Relaxed structures: Pnma BaCO3(100) on P63/mmc MoTe2(0001)

2 cells of BaCO3(100) on 9 of MoTe2(0001), with [011] along [11-20]; the film is strained by +3.3% and −0.1% in the plane and −1.1% along its normal. The learned potential PET-MAD placed the film on the substrate, for up to three pairs of terminations. DFT then relaxed up to 6 Å on each side of the interface, with the rest of the substrate held and the rest of the film rigid, and the same atoms of each slab alone.

The interface (24 Ba, 24 C, 36 Mo, 72 O and 72 Te atoms), relaxed in r2SCAN+rVV10:
228
Lattice="10.6375 0 0 -5.3187 9.2123 0 0 0 60.48" pbc="T T F"
Te 1.768 1.024 7.797
Te 5.314 1.024 7.797
Te 8.86 1.024 7.797
Te -0.005 4.094 7.797
Te 3.541 4.094 7.797
Te 7.087 4.094 7.797
Te -1.778 7.165 7.797
Te 1.768 7.165 7.797
Te 5.314 7.165 7.797
Mo -0.007 2.048 9.587
Mo 3.539 2.048 9.587
Mo 7.085 2.048 9.587
Mo -1.78 5.119 9.587
Mo 1.766 5.119 9.587
Mo 5.312 5.119 9.587
Mo -3.553 8.19 9.587
Mo -0.007 8.19 9.587
Mo 3.539 8.19 9.587
Te 1.767 1.024 11.38
Te 5.313 1.024 11.38
Te 8.859 1.024 11.38
Te -0.006 4.094 11.38
Te 3.54 4.094 11.38
Te 7.086 4.094 11.38
Te -1.779 7.165 11.38
Te 1.767 7.165 11.38
Te 5.313 7.165 11.38
Te 0 2.047 14.858
Te 3.546 2.047 14.858
Te 7.092 2.047 14.858
Te -1.773 5.118 14.858
Te 1.773 5.118 14.858
Te 5.319 5.118 14.858
Te -3.546 8.189 14.858
Te 0 8.189 14.858
Te 3.546 8.189 14.858
Mo 1.773 1.024 16.654
Mo 5.319 1.024 16.654
Mo 8.865 1.024 16.654
Mo 0 4.094 16.654
Mo 3.546 4.094 16.654
Mo 7.092 4.094 16.654
Mo -1.773 7.165 16.654
Mo 1.773 7.165 16.654
Mo 5.319 7.165 16.654
Te 0 2.047 18.449
Te 3.546 2.047 18.449
Te 7.092 2.047 18.449
Te -1.773 5.118 18.449
Te 1.773 5.118 18.449
Te 5.319 5.118 18.449
Te -3.546 8.189 18.449
Te 0 8.189 18.449
Te 3.546 8.189 18.449
Te 1.773 1.024 21.978
Te 5.319 1.024 21.978
Te 8.865 1.024 21.978
Te 0 4.094 21.978
Te 3.546 4.094 21.978
Te 7.092 4.094 21.978
Te -1.773 7.165 21.978
Te 1.773 7.165 21.978
Te 5.319 7.165 21.978
Mo 0 2.047 23.773
Mo 3.546 2.047 23.773
Mo 7.092 2.047 23.773
Mo -1.773 5.118 23.773
Mo 1.773 5.118 23.773
Mo 5.319 5.118 23.773
Mo -3.546 8.189 23.773
Mo 0 8.189 23.773
Mo 3.546 8.189 23.773
Te 1.773 1.024 25.569
Te 5.319 1.024 25.569
Te 8.865 1.024 25.569
Te 0 4.094 25.569
Te 3.546 4.094 25.569
Te 7.092 4.094 25.569
Te -1.773 7.165 25.569
Te 1.773 7.165 25.569
Te 5.319 7.165 25.569
Te 3.632 2.084 29.041
Te -3.468 8.217 29.043
Te 0.086 8.222 29.045
Te 3.624 8.222 29.05
Te 0.07 2.084 29.057
Te 7.172 2.081 29.063
Te -1.693 5.139 29.059
Te 1.843 5.144 29.071
Te 5.401 5.147 29.051
Mo 1.861 1.063 30.829
Mo 5.394 1.054 30.843
Mo 3.638 4.121 30.846
Mo -1.683 7.197 30.834
Mo 1.857 7.208 30.846
Mo 5.392 7.193 30.842
Mo 8.945 1.047 30.853
Mo 0.068 4.118 30.873
Mo 7.167 4.13 30.856
Te 0.091 2.051 32.636
Te 3.624 2.079 32.645
Te 7.167 2.075 32.646
Te -1.706 5.169 32.642
Te 1.865 5.154 32.627
Te -3.461 8.226 32.593
Te 0.081 8.219 32.642
Te 5.397 5.155 32.651
Te 3.631 8.216 32.651
O -1.128 3.307 35.526
C -0.01 3.954 35.548
O 2.581 0.583 35.574
O 1.111 3.312 35.567
O -0.008 5.246 35.581
O -1.624 7.866 35.582
C -2.745 8.505 35.63
O -3.857 7.863 35.748
Ba 5.18 0.801 36.339
Ba 0.04 0.93 36.386
Ba 2.561 5.432 36.402
Ba -2.602 5.495 36.396
O 7.889 0.615 37.235
O 4.136 3.255 37.231
O 6.369 3.251 37.23
O 1.471 7.881 37.231
C 5.26 3.903 37.261
O 5.254 5.19 37.273
O 3.706 7.899 37.257
C 2.59 8.54 37.257
O 3.803 0.013 38.463
O 0.044 2.664 38.49
C 0.022 3.951 38.47
O -1.1 4.581 38.484
O 1.135 4.614 38.485
O -2.609 7.277 38.523
C -2.632 8.563 38.483
O -3.751 9.198 38.509
Ba 5.327 7.036 39.346
Ba 2.647 2.4 39.436
Ba 7.971 2.418 39.358
Ba -0.015 7.011 39.435
O 9.037 0.125 40.403
O 6.379 4.729 40.404
O 5.519 2.684 40.472
C 5.341 3.96 40.461
O 4.152 4.443 40.452
O 2.859 7.29 40.472
C 2.682 8.567 40.461
O 1.493 9.049 40.452
O 2.426 0.619 41.434
O 1.131 3.463 41.449
C -0.056 3.948 41.441
O -0.234 5.226 41.434
O -1.529 8.069 41.449
C -2.715 8.554 41.441
O -1.077 3.165 41.486
O -3.736 7.771 41.486
Ba -0.029 0.881 42.524
Ba 5.289 0.884 42.48
Ba -2.688 5.487 42.524
Ba 2.63 5.49 42.48
O 4.241 3.161 43.531
O 1.582 7.767 43.531
O 7.746 0.62 43.564
O 6.447 3.467 43.559
C 5.259 3.949 43.567
O 5.086 5.226 43.564
O 3.788 8.074 43.559
C 2.6 8.555 43.567
O 0.196 2.687 44.54
C 0.018 3.963 44.542
O -2.464 7.293 44.54
C -2.642 8.569 44.542
O 3.695 0.144 44.573
O -1.171 4.446 44.551
O 1.036 4.75 44.573
O -3.831 9.052 44.551
Ba 2.649 2.422 45.625
Ba 7.973 2.421 45.581
Ba -0.011 7.028 45.625
Ba 5.314 7.027 45.581
O 9.017 0.145 46.627
O 6.358 4.751 46.627
O 5.519 2.684 46.674
C 5.341 3.96 46.662
O 4.152 4.443 46.653
O 2.859 7.29 46.674
C 2.682 8.567 46.662
O 1.493 9.049 46.653
O 2.426 0.619 47.635
C -0.056 3.948 47.642
O -0.234 5.226 47.635
C -2.715 8.554 47.642
O -1.077 3.165 47.687
O 1.131 3.463 47.65
O -3.736 7.771 47.687
O -1.529 8.069 47.65
Ba 5.303 0.896 48.669
Ba 2.644 5.502 48.669
Ba -0.05 0.863 48.778
Ba -2.709 5.469 48.778
O 4.148 3.293 49.614
O 1.489 7.899 49.614
O 7.902 0.632 49.654
O 6.381 3.317 49.673
C 5.265 3.954 49.664
O 5.243 5.239 49.654
O 3.722 7.923 49.673
C 2.606 8.56 49.664
O 3.747 0.002 50.803
O 1.088 4.608 50.803
O -0.011 2.665 50.893
C -0.031 3.95 50.854
O -1.143 4.593 50.917
O -2.67 7.271 50.893
C -2.691 8.556 50.854
O -3.802 9.2 50.917
Ba 2.724 2.475 51.653
Ba 0.065 7.082 51.653
Ba 7.783 2.332 51.859
Ba 5.123 6.939 51.859
O 5.212 2.634 52.609
C 5.218 3.925 52.648
O 4.095 4.562 52.585
O 2.553 7.24 52.609
C 2.558 8.532 52.648
O 1.435 9.168 52.585
O 6.33 4.572 52.677
O 3.67 9.178 52.677

The strained slab of Pnma BaCO3(100) alone (24 Ba, 24 C and 72 O atoms), relaxed in r2SCAN+rVV10:
120
Lattice="10.6375 0 0 -5.3187 9.2123 0 0 0 30.72" pbc="T T F"
O 2.734 0.673 6.835
O -1.046 3.34 6.751
O 1.193 3.348 6.841
C 0.068 3.985 6.789
O 0.075 5.279 6.835
O -3.705 7.946 6.751
O -1.467 7.954 6.841
C -2.592 8.592 6.789
Ba 0.17 0.973 7.579
Ba -2.489 5.579 7.579
Ba 5.239 0.833 7.753
Ba 2.579 5.439 7.753
O 7.973 0.639 8.536
O 6.441 3.312 8.524
O 5.314 5.245 8.536
O 3.782 7.919 8.524
O 4.208 3.304 8.616
C 5.33 3.959 8.576
O 1.549 7.91 8.616
C 2.671 8.566 8.575
O 3.818 0.019 9.804
O 0.068 2.676 9.763
C 0.044 3.962 9.755
O -1.076 4.596 9.75
O 1.159 4.625 9.804
O -2.592 7.282 9.763
C -2.616 8.569 9.755
O -3.735 9.203 9.75
Ba 8.01 2.441 10.645
Ba 5.351 7.047 10.645
Ba 2.659 2.409 10.749
Ba 0 7.015 10.749
O 9.053 0.13 11.717
O 6.394 4.736 11.717
O 5.535 2.689 11.784
C 5.358 3.965 11.773
O 4.169 4.447 11.764
O 2.876 7.295 11.784
C 2.698 8.571 11.773
O 1.51 9.053 11.764
O 2.442 0.624 12.745
O -0.217 5.23 12.745
O -1.06 3.169 12.797
O 1.147 3.468 12.761
C -0.039 3.952 12.753
O -3.719 7.775 12.797
O -1.512 8.074 12.761
C -2.699 8.559 12.753
Ba -0.012 0.886 13.836
Ba 5.306 0.888 13.792
Ba -2.671 5.492 13.836
Ba 2.647 5.494 13.792
O 4.258 3.166 14.843
O 1.598 7.772 14.843
O 7.763 0.625 14.876
O 6.464 3.472 14.87
C 5.276 3.953 14.879
O 5.103 5.231 14.876
O 3.805 8.078 14.87
C 2.616 8.56 14.879
O 3.712 0.148 15.885
O 0.213 2.691 15.852
C 0.034 3.968 15.854
O -1.155 4.45 15.863
O 1.052 4.755 15.885
O -2.447 7.298 15.852
C -2.625 8.574 15.854
O -3.814 9.056 15.863
Ba 2.665 2.426 16.937
Ba 7.99 2.425 16.892
Ba 0.006 7.032 16.937
Ba 5.33 7.032 16.892
O 9.034 0.149 17.939
O 6.374 4.756 17.939
O 5.535 2.689 17.985
C 5.358 3.965 17.974
O 4.169 4.447 17.965
O 2.876 7.295 17.985
C 2.698 8.571 17.974
O 1.51 9.053 17.965
O 2.442 0.624 18.947
O -0.217 5.23 18.947
O -1.06 3.169 18.998
O 1.147 3.468 18.962
C -0.039 3.952 18.954
O -3.719 7.775 18.998
O -1.512 8.074 18.962
C -2.699 8.559 18.954
Ba 5.32 0.901 19.98
Ba 2.661 5.507 19.98
Ba -0.033 0.867 20.09
Ba -2.692 5.473 20.09
O 4.165 3.297 20.925
O 1.506 7.903 20.925
O 7.919 0.637 20.966
O 6.398 3.321 20.984
C 5.282 3.958 20.976
O 5.26 5.243 20.966
O 3.738 7.927 20.984
C 2.622 8.564 20.976
O 3.764 0.006 22.115
O 1.105 4.612 22.115
O 0.006 2.67 22.204
C -0.015 3.955 22.166
O -1.126 4.598 22.229
O -2.653 7.276 22.204
C -2.674 8.561 22.166
O -3.785 9.204 22.229
Ba 2.741 2.48 22.964
Ba 0.082 7.086 22.964
Ba 7.799 2.337 23.171
Ba 5.14 6.943 23.171
O 5.229 2.638 23.92
O 4.111 4.567 23.896
O 2.57 7.244 23.92
O 1.452 9.173 23.896
C 5.234 3.93 23.96
O 6.346 4.576 23.989
C 2.575 8.536 23.96
O 3.687 9.182 23.989
